Relaxed crystal structures

Zr3Ti2Sn3 (P63/mcm), relaxed in r2SCAN:
{"group": "P6_3/mcm", "cell": {"a": 8.323, "c": 5.592}, "sites": [["Ti", "4d", "1/3", "2/3", 0], ["Zr", "6g", 0.2425, 0, 0.25], ["Sn", "6g", 0.5999, 0, 0.25]]}

Ti5Sn3Si (P63/mcm), relaxed in r2SCAN:
{"group": "P6_3/mcm", "cell": {"a": 8.209, "c": 5.505}, "sites": [["Ti", "4d", "1/3", "2/3", 0], ["Ti", "6g", 0.258, 0, 0.25], ["Sn", "6g", 0.6056, 0, 0.25], ["Si", "2b", 0, 0, 0]]}

Ti10Sn7 (P-31m), relaxed in r2SCAN:
{"group": "P-31m", "cell": {"a": 8.186, "c": 5.608}, "sites": [["Ti", "2c", "1/3", "2/3", 0], ["Ti", "2d", "1/3", "2/3", 0.5], ["Ti", "6k", 0.27, 0, 0.2717], ["Sn", "6k", 0.6141, 0, 0.243], ["Sn", "1a", 0, 0, 0]]}
